Relaxed structures from a DFT study of C at the coincidence interface of Ru(0001) with Ti-terminated TiN(111)

They can include metastable forms and reference structures, such as a clean host or a free molecule. Learned potentials proposed many of the starting structures, and made any amorphous part.

A periodic cell (CN39Ru96Ti52), relaxed in r2SCAN with the first 42 atoms held:
188
Lattice="10.8172 0 0 -5.4086 9.368 0 5.4086 -3.1227 22.3658" pbc="T T T"
N 11.245 -1.65 18.346
N 12.058 1.209 18.323
N 4.123 1.935 18.346
N 9.988 3.342 18.346
N 8.332 -2.351 18.398
N 14.12 -0.964 18.357
N 6.186 -0.238 18.398
N 9.146 0.509 18.357
N 7.038 2.648 18.37
N 2.091 4.081 18.357
N 4.997 4.837 18.37
N 7.913 5.509 18.37
N 0.021 6.216 18.398
Ti 4.906 -1.505 19.528
Ti 7.875 -0.608 19.528
Ti 10.822 0.037 19.503
Ti 2.873 0.724 19.503
Ti 5.772 1.468 19.542
Ti 11.661 2.865 19.503
Ti 6.649 4.332 19.535
Ti 9.567 5.004 19.542
Ti 1.758 5.74 19.528
Ti 4.608 6.523 19.542
Ti 12.869 -2.195 19.551
Ti 8.705 2.208 19.551
Ti 3.782 3.613 19.551
Ru 5.323 3.512 21.736
Ru 8.022 3.593 21.736
Ru 6.603 5.89 21.736
Ru 10.685 -1.152 21.754
Ru 13.416 -1.059 21.762
Ru 3.972 1.2 21.754
Ru 6.758 1.179 21.762
Ru 9.415 1.167 21.762
Ru 12.058 1.209 21.77
Ru 2.526 3.518 21.762
Ru 10.7 3.578 21.754
Ru 3.865 5.813 21.762
Ru 9.325 6.002 21.762
Ru 8.022 -1.197 21.864
Ru 5.342 -1.083 21.864
Ru 1.175 5.907 21.864
Ru 5.28 0.397 1.528
Ru 7.976 0.426 1.525
Ru 3.954 2.751 1.546
Ru 6.64 2.756 1.519
Ru 9.359 2.772 1.546
Ru -0.081 5.098 1.528
Ru 2.615 5.121 1.528
Ru 5.299 5.115 1.519
Ru 8.012 5.096 1.518
Ru -1.456 7.418 1.527
Ru 1.241 7.445 1.502
Ru 6.638 7.443 1.545
Ru 3.936 7.472 1.527
Ru 2.591 0.39 1.579
Ru 10.684 0.435 1.577
Ru 1.268 2.772 1.579
Ru 3.96 -0.393 3.648
Ru 6.643 -0.379 3.642
Ru 9.335 -0.37 3.642
Ru 5.306 1.96 3.637
Ru 7.997 1.974 3.635
Ru -1.456 4.327 3.64
Ru 1.257 4.333 3.647
Ru 3.953 4.317 3.636
Ru 6.652 4.314 3.631
Ru -2.811 6.648 3.639
Ru -0.102 6.653 3.641
Ru 2.591 6.661 3.641
Ru 5.286 6.655 3.638
Ru 1.233 -0.381 3.66
Ru -0.112 1.983 3.659
Ru 2.607 1.966 3.661
Ru 2.6 0.384 5.774
Ru 5.307 0.395 5.814
Ru 7.997 0.404 5.789
Ru 10.696 0.401 5.775
Ru 3.966 2.739 5.796
Ru 6.66 2.748 5.804
Ru 1.25 2.754 5.769
Ru 9.353 2.767 5.787
Ru -0.108 5.091 5.814
Ru 2.604 5.083 5.811
Ru 5.301 5.078 5.806
Ru 8 5.09 5.808
Ru -1.465 7.417 5.814
Ru 1.244 7.427 5.818
Ru 3.94 7.421 5.803
Ru 6.642 7.409 5.79
Ru 2.607 1.925 7.842
Ru 3.948 -0.395 7.915
Ru 6.665 -0.377 7.943
Ru 9.346 -0.383 7.89
Ru 12.037 -0.405 7.859
Ru 5.326 1.943 7.915
Ru 8.04 1.967 7.881
Ru 10.714 1.98 7.852
Ru 1.259 4.293 7.908
Ru 3.951 4.269 7.91
Ru 6.662 4.303 7.927
Ru 9.349 4.324 7.927
Ru -0.113 6.644 7.934
Ru 2.598 6.618 7.939
Ru 5.281 6.625 7.903
Ru 7.976 6.643 7.929
Ru 10.693 0.442 9.938
Ru 1.298 2.695 9.942
Ru 2.546 0.334 9.959
Ru 3.869 2.556 10.045
Ru 5.306 0.283 10.081
Ru 8.04 0.421 10.055
Ru 6.843 2.712 10.061
Ru 9.45 2.805 10.056
Ru 2.567 5.037 10.092
Ru -0.042 5.103 10.054
Ru 5.273 5.121 10.094
Ru 7.998 5.132 10.105
Ru -1.469 7.42 10.065
Ru 1.24 7.413 10.054
Ru 3.898 7.444 10.056
Ru 6.532 7.444 10.056
C 5.328 3.361 11.063
Ti 5.012 -1.409 12.334
Ti 7.875 -0.723 12.318
Ti 10.831 -0.076 12.294
Ti 2.969 0.806 12.319
Ti 5.804 1.541 12.293
Ti 8.687 2.16 12.305
Ti 0.734 2.945 12.299
Ti 9.516 5.059 12.281
Ti 1.642 5.812 12.329
Ti 4.587 6.494 12.312
Ti 7.529 7.205 12.29
Ti 3.744 3.682 12.368
Ti 6.637 4.349 12.368
N 12.515 -0.458 13.436
N 10.376 1.663 13.428
N 9.557 -1.194 13.473
N 4.579 0.27 13.485
N 7.453 0.962 13.485
N 2.454 2.453 13.451
N 8.315 3.834 13.484
N 0.392 4.597 13.48
N 3.308 5.346 13.512
N 6.258 6.038 13.483
N -1.645 6.738 13.489
N 1.237 7.471 13.51
N 5.39 3.161 13.61
Ti 12.05 1.218 14.637
Ti 11.24 -1.66 14.672
Ti 3.323 -0.945 14.67
Ti 6.218 -0.22 14.682
Ti 9.146 0.49 14.662
Ti 4.142 1.941 14.701
Ti 7.057 2.647 14.707
Ti 9.978 3.373 14.675
Ti 2.067 4.107 14.678
Ti 4.98 4.846 14.715
Ti 7.914 5.536 14.686
Ti -0.002 6.258 14.68
Ti 2.9 7 14.688
N 12.901 -2.15 15.916
N 4.985 -1.431 15.937
N 7.891 -0.701 15.937
N 10.811 0.014 15.901
N 2.899 0.735 15.905
N 5.807 1.454 15.936
N 8.724 2.166 15.916
N 11.637 2.894 15.903
N 3.728 3.631 15.93
N 6.654 4.342 15.934
N 9.567 5.048 15.926
N 1.657 5.784 15.94
N 4.576 6.516 15.933
Ti 6.647 -1.911 17.199
Ti 9.563 -1.185 17.17
Ti 12.485 -0.466 17.152
Ti 4.564 0.246 17.175
Ti 7.471 0.969 17.169
Ti 10.387 1.682 17.151
Ti 2.478 2.422 17.158
Ti 5.385 3.142 17.167
Ti 8.317 3.838 17.164
Ti 0.411 4.572 17.17
Ti 3.325 5.308 17.172
Ti 6.252 6.029 17.166
Ti 9.151 6.725 17.164

A periodic cell (CN39Ru96Ti52), relaxed in r2SCAN with the first 42 atoms held:
188
Lattice="10.8172 0 0 -5.4086 9.368 0 5.4086 -3.1227 22.3658" pbc="T T T"
N 11.245 -1.65 18.346
N 12.058 1.209 18.323
N 4.123 1.935 18.346
N 9.988 3.342 18.346
N 8.332 -2.351 18.398
N 14.12 -0.964 18.357
N 6.186 -0.238 18.398
N 9.146 0.509 18.357
N 7.038 2.648 18.37
N 2.091 4.081 18.357
N 4.997 4.837 18.37
N 7.913 5.509 18.37
N 0.021 6.216 18.398
Ti 4.906 -1.505 19.528
Ti 7.875 -0.608 19.528
Ti 10.822 0.037 19.503
Ti 2.873 0.724 19.503
Ti 5.772 1.468 19.542
Ti 11.661 2.865 19.503
Ti 6.649 4.332 19.535
Ti 9.567 5.004 19.542
Ti 1.758 5.74 19.528
Ti 4.608 6.523 19.542
Ti 12.869 -2.195 19.551
Ti 8.705 2.208 19.551
Ti 3.782 3.613 19.551
Ru 5.323 3.512 21.736
Ru 8.022 3.593 21.736
Ru 6.603 5.89 21.736
Ru 10.685 -1.152 21.754
Ru 13.416 -1.059 21.762
Ru 3.972 1.2 21.754
Ru 6.758 1.179 21.762
Ru 9.415 1.167 21.762
Ru 12.058 1.209 21.77
Ru 2.526 3.518 21.762
Ru 10.7 3.578 21.754
Ru 3.865 5.813 21.762
Ru 9.325 6.002 21.762
Ru 8.022 -1.197 21.864
Ru 5.342 -1.083 21.864
Ru 1.175 5.907 21.864
Ru 5.236 0.427 1.524
Ru 7.934 0.458 1.528
Ru 3.91 2.785 1.542
Ru 6.597 2.788 1.521
Ru 9.32 2.804 1.546
Ru -0.126 5.131 1.529
Ru 5.257 5.149 1.513
Ru 7.97 5.128 1.519
Ru 2.569 5.157 1.525
Ru -1.5 7.449 1.529
Ru 1.2 7.478 1.5
Ru 3.893 7.508 1.527
Ru 6.594 7.474 1.546
Ru 2.544 0.423 1.581
Ru 10.641 0.468 1.58
Ru 1.223 2.805 1.579
Ru 3.872 -0.335 3.642
Ru 6.568 -0.319 3.642
Ru 9.254 -0.309 3.647
Ru 5.222 2.021 3.637
Ru 7.919 2.033 3.625
Ru -1.531 4.383 3.637
Ru 1.176 4.389 3.647
Ru 3.875 4.379 3.627
Ru 6.569 4.377 3.629
Ru -2.892 6.713 3.638
Ru -0.177 6.713 3.639
Ru 2.515 6.725 3.64
Ru 5.207 6.719 3.64
Ru 1.151 -0.318 3.662
Ru -0.195 2.043 3.668
Ru 2.522 2.027 3.665
Ru 2.465 0.475 5.788
Ru 5.178 0.472 5.778
Ru 7.874 0.498 5.81
Ru 10.569 0.494 5.788
Ru 1.115 2.843 5.783
Ru 3.831 2.839 5.781
Ru 6.526 2.845 5.791
Ru 9.226 2.859 5.791
Ru -0.237 5.189 5.811
Ru 2.488 5.184 5.8
Ru 5.175 5.182 5.795
Ru 7.891 5.186 5.776
Ru -1.59 7.512 5.809
Ru 1.124 7.522 5.816
Ru 3.818 7.527 5.823
Ru 6.519 7.51 5.804
Ru 3.771 -0.28 7.899
Ru 6.498 -0.263 7.949
Ru 9.182 -0.258 7.939
Ru 11.875 -0.285 7.891
Ru 5.112 2.025 7.855
Ru 2.436 2.056 7.853
Ru 7.86 2.095 7.877
Ru 10.53 2.097 7.892
Ru 1.109 4.431 7.88
Ru 3.811 4.391 7.896
Ru 9.206 4.441 7.942
Ru 6.514 4.466 7.884
Ru 2.45 6.743 7.936
Ru -0.266 6.769 7.937
Ru 5.129 6.75 7.925
Ru 7.834 6.764 7.924
Ru 1.089 2.876 9.912
Ru 6.276 2.963 9.875
Ru 2.333 0.524 9.993
Ru 5.08 0.462 10.041
Ru 10.497 0.583 10.013
Ru 3.735 2.735 10.03
Ru 2.443 5.163 10.046
Ru 7.78 0.539 10.101
Ru 9.251 2.958 10.079
Ru 5.119 5.198 10.067
Ru -0.199 5.253 10.07
Ru 7.825 5.266 10.073
Ru -1.667 7.583 10.082
Ru 1.099 7.569 10.063
Ru 3.719 7.591 10.1
Ru 6.391 7.559 10.084
C 7.559 2.334 11.062
Ti 5.06 -1.466 12.31
Ti 10.928 -0.134 12.311
Ti 3.073 0.721 12.297
Ti 5.968 1.43 12.296
Ti 0.848 2.85 12.313
Ti 3.834 3.646 12.288
Ti 6.776 4.248 12.278
Ti 9.585 5.009 12.304
Ti 1.682 5.781 12.319
Ti 4.663 6.434 12.287
Ti 7.565 7.154 12.29
Ti 7.983 -0.8 12.356
Ti 8.857 2.041 12.512
N 2.561 2.4 13.425
N 9.637 -1.243 13.5
N 12.595 -0.511 13.454
N 4.666 0.215 13.487
N 10.528 1.595 13.512
N 5.47 3.104 13.451
N 8.379 3.783 13.518
N 0.455 4.537 13.466
N 3.366 5.292 13.472
N 6.318 5.963 13.451
N -1.597 6.687 13.48
N 1.295 7.43 13.512
N 7.547 0.895 13.55
Ti 11.291 -1.712 14.68
Ti 3.389 -0.992 14.669
Ti 6.28 -0.269 14.693
Ti 9.225 0.43 14.726
Ti 12.137 1.171 14.656
Ti 4.212 1.908 14.661
Ti 7.102 2.611 14.725
Ti 10.053 3.344 14.709
Ti 2.133 4.07 14.657
Ti 5.039 4.797 14.667
Ti 7.953 5.491 14.685
Ti 0.05 6.217 14.681
Ti 2.96 6.944 14.69
N 12.938 -2.181 15.915
N 5.021 -1.46 15.938
N 7.927 -0.738 15.948
N 10.867 -0.024 15.919
N 2.957 0.709 15.908
N 5.839 1.429 15.932
N 8.762 2.143 15.938
N 11.691 2.87 15.909
N 3.772 3.602 15.905
N 6.68 4.314 15.922
N 9.599 5.027 15.928
N 1.693 5.754 15.932
N 4.613 6.475 15.924
Ti 6.664 -1.923 17.2
Ti 9.579 -1.202 17.174
Ti 12.502 -0.482 17.155
Ti 4.58 0.24 17.168
Ti 7.484 0.96 17.178
Ti 10.409 1.671 17.165
Ti 2.501 2.412 17.154
Ti 5.399 3.131 17.157
Ti 8.333 3.824 17.166
Ti 0.433 4.563 17.171
Ti 3.345 5.291 17.161
Ti 6.264 6.009 17.156
Ti 9.167 6.711 17.166

A periodic cell (CN39Ru95Ti52), relaxed in r2SCAN with the first 42 atoms held:
187
Lattice="10.8172 0 0 -5.4086 9.368 0 5.4086 -3.1227 22.3658" pbc="T T T"
N 11.245 -1.65 18.346
N 12.058 1.209 18.323
N 4.123 1.935 18.346
N 9.988 3.342 18.346
N 8.332 -2.351 18.398
N 14.12 -0.964 18.357
N 6.186 -0.238 18.398
N 9.146 0.509 18.357
N 7.038 2.648 18.37
N 2.091 4.081 18.357
N 4.997 4.837 18.37
N 7.913 5.509 18.37
N 0.021 6.216 18.398
Ti 4.906 -1.505 19.528
Ti 7.875 -0.608 19.528
Ti 10.822 0.037 19.503
Ti 2.873 0.724 19.503
Ti 5.772 1.468 19.542
Ti 11.661 2.865 19.503
Ti 6.649 4.332 19.535
Ti 9.567 5.004 19.542
Ti 1.758 5.74 19.528
Ti 4.608 6.523 19.542
Ti 12.869 -2.195 19.551
Ti 8.705 2.208 19.551
Ti 3.782 3.613 19.551
Ru 5.323 3.512 21.736
Ru 8.022 3.593 21.736
Ru 6.603 5.89 21.736
Ru 10.685 -1.152 21.754
Ru 13.416 -1.059 21.762
Ru 3.972 1.2 21.754
Ru 6.758 1.179 21.762
Ru 9.415 1.167 21.762
Ru 12.058 1.209 21.77
Ru 2.526 3.518 21.762
Ru 10.7 3.578 21.754
Ru 3.865 5.813 21.762
Ru 9.325 6.002 21.762
Ru 8.022 -1.197 21.864
Ru 5.342 -1.083 21.864
Ru 1.175 5.907 21.864
Ru 5.284 0.387 1.539
Ru 7.982 0.416 1.539
Ru 6.644 2.746 1.525
Ru -0.078 5.087 1.536
Ru 2.618 5.111 1.537
Ru 5.304 5.106 1.527
Ru 8.016 5.087 1.528
Ru -1.452 7.409 1.536
Ru 1.245 7.435 1.51
Ru 3.94 7.46 1.537
Ru 2.594 0.381 1.588
Ru 10.688 0.424 1.599
Ru 3.957 2.741 1.554
Ru 1.271 2.76 1.59
Ru 9.362 2.762 1.554
Ru 6.642 7.436 1.555
Ru -2.808 6.631 3.65
Ru 1.242 -0.394 3.679
Ru 3.965 -0.407 3.661
Ru 6.655 -0.393 3.652
Ru 9.343 -0.387 3.661
Ru 2.615 1.948 3.688
Ru 5.313 1.943 3.66
Ru -0.103 1.965 3.682
Ru 8.007 1.96 3.658
Ru -1.45 4.305 3.653
Ru 1.264 4.308 3.661
Ru 3.961 4.296 3.656
Ru 6.659 4.294 3.653
Ru -0.094 6.637 3.653
Ru 2.598 6.641 3.65
Ru 5.297 6.637 3.664
Ru 2.616 0.36 5.81
Ru 5.331 0.37 5.832
Ru 8.02 0.387 5.817
Ru 10.708 0.377 5.815
Ru 1.256 2.713 5.816
Ru 3.981 2.708 5.831
Ru 6.677 2.723 5.831
Ru 9.359 2.731 5.819
Ru 2.614 5.048 5.823
Ru -0.095 5.063 5.825
Ru 5.316 5.05 5.823
Ru 8.006 5.061 5.829
Ru -1.454 7.39 5.826
Ru 1.257 7.407 5.828
Ru 3.948 7.391 5.812
Ru 6.652 7.394 5.816
Ru 3.991 -0.44 7.915
Ru 12.05 -0.392 7.896
Ru 2.636 1.893 7.911
Ru 10.728 1.92 7.923
Ru 1.259 4.241 7.917
Ru 3.971 4.233 7.946
Ru 9.365 4.298 7.931
Ru -0.102 6.612 7.939
Ru 2.59 6.56 7.937
Ru 5.288 6.566 7.931
Ru 7.977 6.618 7.939
Ru 6.719 -0.404 7.96
Ru 9.425 -0.436 7.952
Ru 5.354 1.906 7.951
Ru 8.058 1.941 7.964
Ru 6.67 4.257 7.973
C 10.286 -0.405 9.857
Ru 2.652 0.292 9.98
Ru 1.299 2.598 10.01
Ru 1.226 7.374 10.049
Ru 5.337 0.266 10.092
Ru 8.305 0.417 10.145
Ru 4.011 2.597 10.088
Ru 6.744 2.683 10.113
Ru 9.46 2.82 10.088
Ru 2.571 4.869 10.096
Ru 5.292 5 10.104
Ru -0.02 5.087 10.065
Ru 8.001 5.073 10.093
Ru 3.823 7.286 10.092
Ru -1.473 7.356 10.07
Ru 6.468 7.518 10.079
Ti 10.751 0.026 11.944
Ti 5.002 -1.389 12.334
Ti 7.868 -0.707 12.312
Ti 2.937 0.841 12.303
Ti 5.813 1.509 12.29
Ti 8.661 2.192 12.31
Ti 0.731 2.988 12.311
Ti 3.732 3.672 12.307
Ti 6.637 4.364 12.301
Ti 9.511 5.096 12.285
Ti 1.652 5.831 12.313
Ti 4.588 6.475 12.314
Ti 7.51 7.269 12.267
N 9.576 -1.156 13.411
N 12.473 -0.419 13.389
N 10.365 1.695 13.395
N 2.447 2.482 13.444
N 4.563 0.288 13.478
N 7.448 0.974 13.483
N 5.384 3.174 13.474
N 8.295 3.871 13.473
N 0.384 4.63 13.485
N 3.31 5.344 13.488
N 6.262 6.053 13.454
N -1.659 6.766 13.484
N 1.23 7.479 13.508
Ti 11.229 -1.616 14.613
Ti 9.154 0.507 14.63
Ti 12.028 1.227 14.6
Ti 3.328 -0.929 14.666
Ti 6.217 -0.211 14.685
Ti 4.135 1.958 14.677
Ti 7.041 2.669 14.684
Ti 9.957 3.407 14.68
Ti 2.066 4.127 14.673
Ti 4.982 4.854 14.687
Ti 7.9 5.562 14.668
Ti -0.008 6.274 14.677
Ti 2.896 7.005 14.683
N 12.887 -2.132 15.898
N 4.976 -1.417 15.932
N 7.895 -0.692 15.923
N 10.806 0.026 15.877
N 2.889 0.748 15.89
N 5.801 1.468 15.923
N 8.721 2.176 15.901
N 11.632 2.902 15.892
N 3.73 3.639 15.913
N 6.647 4.351 15.918
N 9.558 5.062 15.922
N 1.658 5.797 15.933
N 4.577 6.527 15.909
Ti 12.479 -0.46 17.137
Ti 10.389 1.686 17.141
Ti 6.647 -1.905 17.192
Ti 9.564 -1.179 17.152
Ti 4.559 0.255 17.169
Ti 7.473 0.978 17.157
Ti 2.476 2.423 17.15
Ti 5.383 3.146 17.157
Ti 8.311 3.841 17.155
Ti 0.413 4.576 17.166
Ti 3.328 5.311 17.166
Ti 6.245 6.036 17.151
Ti 9.147 6.728 17.159

A slab (CN39Ru96Ti52, net moment 5.8 μB), relaxed in r2SCAN with the first 42 atoms held:
188
Lattice="10.8172 0 0 -5.4086 9.368 0 0 0 33.02" pbc="T T F"
N 9.146 0.509 12.517
N 1.241 1.209 12.483
N 4.123 1.935 12.506
N 7.038 2.648 12.53
N -0.829 3.342 12.506
N 2.091 4.081 12.517
N 4.997 4.837 12.53
N -2.904 5.509 12.53
N 5.836 7.718 12.506
N -2.106 8.404 12.517
N 0.021 6.216 12.559
N 2.923 7.017 12.559
N 0.777 9.129 12.559
Ti 0.005 0.037 13.664
Ti 2.873 0.724 13.664
Ti 5.772 1.468 13.702
Ti 8.705 2.208 13.712
Ti 0.844 2.865 13.664
Ti 3.782 3.613 13.712
Ti 6.649 4.331 13.696
Ti -1.25 5.003 13.702
Ti 1.758 5.74 13.688
Ti 4.608 6.523 13.702
Ti -3.357 7.173 13.712
Ti -0.503 7.863 13.688
Ti 2.466 8.76 13.688
Ru 1.241 1.209 15.93
Ru 3.972 1.2 15.915
Ru 6.758 1.179 15.923
Ru 9.415 1.167 15.922
Ru 2.525 3.518 15.922
Ru 5.323 3.512 15.897
Ru -0.117 3.578 15.915
Ru 8.022 3.593 15.897
Ru 3.865 5.813 15.923
Ru 6.602 5.89 15.897
Ru -1.492 6.002 15.923
Ru 5.276 8.216 15.915
Ru -2.811 8.309 15.922
Ru 1.175 5.907 16.024
Ru 2.613 8.171 16.024
Ru -0.067 8.285 16.024
C 0.825 9.134 5.312
Ti 5.839 1.364 6.408
Ti -0.36 7.994 6.411
Ti 2.405 8.678 6.411
Ti 10.794 0.008 6.512
Ti 2.902 0.731 6.511
Ti 8.73 2.172 6.509
Ti 0.822 2.892 6.505
Ti 3.74 3.598 6.511
Ti 6.648 4.311 6.505
Ti -1.245 5.063 6.512
Ti 1.657 5.77 6.514
Ti 4.551 6.502 6.508
Ti -3.317 7.222 6.508
N 4.572 0.246 7.625
N 7.476 0.965 7.626
N -0.426 1.69 7.62
N 2.488 2.41 7.62
N 5.393 3.144 7.612
N 8.314 3.846 7.615
N 0.411 4.572 7.624
N 3.318 5.295 7.619
N 6.235 6.013 7.605
N -1.677 6.719 7.616
N 1.24 7.457 7.629
N 4.166 8.174 7.615
N -3.749 8.896 7.614
Ti 9.149 0.479 8.826
Ti 1.239 1.205 8.824
Ti 4.161 1.94 8.829
Ti 7.048 2.656 8.825
Ti -0.84 3.375 8.833
Ti 2.081 4.093 8.831
Ti 4.979 4.835 8.831
Ti -2.93 5.513 8.83
Ti -0.018 6.252 8.835
Ti 2.917 6.986 8.832
Ti 5.837 7.692 8.831
Ti -2.087 8.394 8.825
Ti 0.822 9.132 8.858
N 10.81 0.006 10.068
N 2.912 0.726 10.065
N 5.812 1.45 10.08
N 8.718 2.162 10.07
N 0.824 2.892 10.07
N 3.738 3.62 10.074
N 6.647 4.33 10.078
N -1.255 5.046 10.081
N 1.658 5.782 10.085
N 4.572 6.501 10.081
N -3.327 7.207 10.075
N -0.422 7.929 10.089
N 2.485 8.655 10.089
Ti 4.563 0.242 11.329
Ti 7.468 0.97 11.328
Ti -0.429 1.681 11.324
Ti 2.484 2.417 11.323
Ti 5.389 3.135 11.316
Ti 8.317 3.834 11.326
Ti 0.418 4.57 11.336
Ti 3.327 5.302 11.333
Ti 6.246 6.021 11.324
Ti -1.665 6.723 11.325
Ti 4.148 8.182 11.327
Ti -3.743 8.897 11.324
Ti 1.241 7.454 11.356
Ru -0.113 2.003 18.044
Ru 2.601 1.983 18.045
Ru 6.647 4.332 18.031
Ru -4.181 9.011 18.045
Ru 5.324 1.984 18.056
Ru 8.02 2.008 18.056
Ru 1.228 4.332 18.074
Ru 3.948 4.305 18.057
Ru -1.474 4.361 18.056
Ru 2.587 6.647 18.111
Ru -2.844 6.682 18.056
Ru -0.136 6.691 18.111
Ru 5.274 6.652 18.057
Ru -1.461 9.025 18.073
Ru 1.264 9.026 18.11
Ru 3.949 9.007 18.073
Ru 1.238 1.209 20.157
Ru 3.947 1.216 20.17
Ru 6.659 1.222 20.176
Ru 9.357 1.214 20.168
Ru 2.592 3.543 20.168
Ru 5.301 3.547 20.167
Ru -0.122 3.551 20.17
Ru 7.999 3.558 20.167
Ru -1.484 5.897 20.176
Ru 1.23 5.887 20.196
Ru 3.948 5.875 20.176
Ru 6.641 5.889 20.166
Ru -2.825 8.238 20.168
Ru -0.115 8.245 20.196
Ru 2.6 8.231 20.196
Ru 5.299 8.228 20.169
Ru -0.113 1.991 22.329
Ru 2.588 1.988 22.329
Ru 5.294 1.99 22.333
Ru 8.002 1.992 22.333
Ru -1.468 4.334 22.333
Ru 1.236 4.329 22.33
Ru 3.94 4.329 22.333
Ru 6.645 4.333 22.322
Ru -2.824 6.678 22.333
Ru -0.118 6.675 22.333
Ru 2.59 6.673 22.333
Ru 5.292 6.674 22.333
Ru -4.174 9.019 22.329
Ru -1.471 9.019 22.33
Ru 1.238 9.019 22.333
Ru 3.945 9.018 22.331
Ru 1.236 1.21 24.471
Ru 3.94 1.211 24.47
Ru 6.645 1.211 24.468
Ru 9.35 1.209 24.469
Ru -0.117 3.55 24.47
Ru 2.588 3.551 24.469
Ru 5.294 3.553 24.468
Ru 7.996 3.552 24.468
Ru -1.47 5.893 24.468
Ru 1.236 5.893 24.472
Ru 3.942 5.893 24.467
Ru 6.645 5.893 24.468
Ru -2.82 8.237 24.469
Ru -0.117 8.236 24.472
Ru 2.589 8.236 24.472
Ru 5.294 8.236 24.47
Ru -0.117 1.991 26.514
Ru 2.59 1.992 26.514
Ru 5.295 1.994 26.515
Ru 7.998 1.992 26.515
Ru -1.47 4.332 26.515
Ru 1.236 4.333 26.513
Ru 3.942 4.333 26.515
Ru 6.646 4.333 26.514
Ru -2.82 6.674 26.515
Ru -0.116 6.677 26.513
Ru 2.588 6.673 26.513
Ru 5.296 6.673 26.515
Ru -4.17 9.015 26.515
Ru -1.467 9.018 26.514
Ru 1.24 9.017 26.513
Ru 3.942 9.016 26.513
